Relaxed surfaces of PdCs2Br6 (Fm-3m)

Miller indices refer to the conventional cell with roughly a = 10.6 Å. A slab's termination, or an adsorbate's site, needn't be the most stable one. Unless it was free, the lattice is the bulk crystal's, which may come from another functional.

A (111) slab (18 Br, 6 Cs and 3 Pd atoms), relaxed in r2SCAN:
27
Lattice="7.5139 0 0 -3.7569 6.5072 0 0 0 31.7177" pbc="T T F"
Cs 3.757 2.169 8.137
Br 0 2.035 8.153
Br -1.995 5.49 8.153
Br 1.995 5.49 8.153
Pd 0 0 9.589
Br 1.759 1.016 11.045
Br 5.755 1.016 11.045
Br 3.757 4.476 11.045
Cs 0 4.338 11.181
Cs 0 0 14.275
Br -1.762 3.321 14.415
Br 1.762 3.321 14.415
Br 0 6.373 14.415
Pd 0 4.338 15.859
Br 0 2.303 17.302
Br -1.762 5.355 17.302
Br 1.762 5.355 17.302
Cs 3.757 2.169 17.442
Cs 0 4.338 20.537
Br 1.998 1.153 20.673
Br 5.516 1.153 20.673
Br 3.757 4.201 20.673
Pd 3.757 2.169 22.129
Cs 0 0 23.581
Br 3.757 0.134 23.565
Br 1.995 3.186 23.565
Br 5.519 3.186 23.565

A (331) slab (30 Br, 10 Cs and 5 Pd atoms), relaxed in r2SCAN:
45
Lattice="7.5139 0 0 3.7569 16.3761 0 0 0 29.5076" pbc="T T F"
Br 1.75 1.325 8.105
Br 5.764 1.325 8.105
Br 7.514 4.151 9.239
Cs 3.757 4.272 9.236
Pd 7.514 1.726 9.811
Br 3.756 15.67 10.391
Cs 7.513 15.656 10.444
Br 2.002 7.376 10.541
Br 5.512 7.377 10.54
Br 1.766 2.142 11.549
Br 5.748 2.143 11.549
Br 3.758 10.208 11.706
Cs 7.515 10.256 11.768
Pd 3.757 7.774 12.26
Br 3.757 5.344 12.824
Cs 7.514 5.167 12.885
Br 5.759 13.381 13.026
Br 9.268 13.381 13.026
Br 2 8.158 13.997
Br 5.515 8.158 13.997
Cs 7.514 0.031 14.108
Br 7.514 16.215 14.17
Pd 7.514 13.79 14.754
Br 7.513 11.366 15.338
Cs 3.757 11.174 15.399
Br 1.757 3.047 15.51
Br 5.756 3.047 15.51
Br 5.76 14.2 16.481
Br 9.268 14.2 16.482
Cs 3.757 6.037 16.622
Br 7.514 5.861 16.684
Pd 7.513 3.43 17.248
Cs 3.756 0.948 17.74
Br 7.513 0.997 17.801
Br 5.523 9.062 17.959
Br 9.505 9.062 17.958
Br 1.755 3.829 18.967
Br 5.759 3.828 18.967
Br 3.758 11.911 19.116
Cs 7.514 11.925 19.063
Pd 3.757 9.479 19.696
Cs 7.514 6.933 20.272
Br 3.757 7.054 20.268
Br 5.506 9.88 21.403
Br 9.521 9.88 21.403

A (110) slab (18 Br, 6 Cs and 3 Pd atoms), relaxed in r2SCAN:
27
Lattice="7.5139 0 0 0 10.6262 0 0 0 27.3627" pbc="T T F"
Br 1.749 0 8.119
Br 5.765 0 8.119
Pd 0 0 9.873
Br 0 2.496 9.878
Cs 3.757 2.538 9.926
Br 0 8.13 9.878
Cs 3.757 8.088 9.926
Br 1.761 0 11.664
Br 5.753 0 11.664
Br 2.004 5.313 11.904
Br 5.51 5.313 11.904
Cs 0 2.633 13.681
Br 3.757 2.82 13.681
Pd 3.757 5.313 13.681
Br 3.757 7.806 13.681
Cs 0 7.993 13.681
Br 2.004 5.313 15.459
Br 5.51 5.313 15.459
Br 1.761 0 15.699
Br 5.753 0 15.699
Cs 3.757 2.538 17.436
Cs 3.757 8.088 17.436
Pd 0 0 17.49
Br 0 2.496 17.485
Br 0 8.13 17.485
Br 1.749 0 19.244
Br 5.765 0 19.244

A (100) slab (18 Br, 6 Cs and 3 Pd atoms), relaxed in r2SCAN:
27
Lattice="7.5139 0 0 0 7.5139 0 0 0 32.3194" pbc="T T F"
Br 0 0 8.202
Cs 3.757 0 8.375
Pd 0 0 10.708
Br 1.753 1.776 10.732
Br 5.761 1.776 10.732
Br 1.753 5.738 10.732
Br 5.761 5.738 10.732
Br 0 0 13.201
Cs 3.757 0 13.442
Cs 0 3.757 13.425
Br 3.757 3.757 13.664
Br 1.991 1.994 16.16
Br 5.523 1.994 16.16
Pd 3.757 3.757 16.16
Br 1.991 5.52 16.16
Br 5.523 5.52 16.16
Br 3.757 3.757 18.656
Cs 3.757 0 18.877
Cs 0 3.757 18.894
Br 0 0 19.119
Pd 0 0 21.612
Br 1.753 1.776 21.587
Br 5.761 1.776 21.587
Br 1.753 5.738 21.587
Br 5.761 5.738 21.587
Cs 3.757 0 23.944
Br 0 0 24.117

A (111) slab (24 Br, 8 Cs and 4 Pd atoms), relaxed in r2SCAN with the first 10 atoms held:
36
Lattice="7.5139 0 0 -3.7569 6.5072 0 0 0 37.8527" pbc="T T F"
Pd 0 4.338 15.859
Br 0 2.335 17.275
Br -1.734 5.34 17.275
Br 1.734 5.34 17.275
Cs 3.757 2.169 17.393
Cs 0 4.338 20.46
Br 2.023 1.168 20.578
Br 5.491 1.168 20.578
Br 3.757 4.172 20.578
Pd 3.757 2.169 21.994
Br 0 2.037 8.14
Cs 3.757 2.169 8.125
Br -1.993 5.489 8.14
Br 1.993 5.489 8.14
Pd 0 0 9.573
Br 1.758 1.015 11.031
Br 5.756 1.015 11.031
Br 3.757 4.477 11.031
Cs 0 4.338 11.164
Cs 0 0 14.26
Br -1.759 3.322 14.394
Br 1.759 3.322 14.394
Br 0 6.37 14.394
Br 3.757 0.138 23.458
Br 1.998 3.185 23.458
Br 5.516 3.185 23.458
Cs 0 0 23.593
Cs 3.757 2.169 26.689
Br 0 2.03 26.821
Br -1.999 5.492 26.821
Br 1.999 5.492 26.821
Pd 0 0 28.279
Br 1.764 1.019 29.713
Br 5.75 1.019 29.713
Cs 0 4.338 29.728
Br 3.757 4.47 29.713
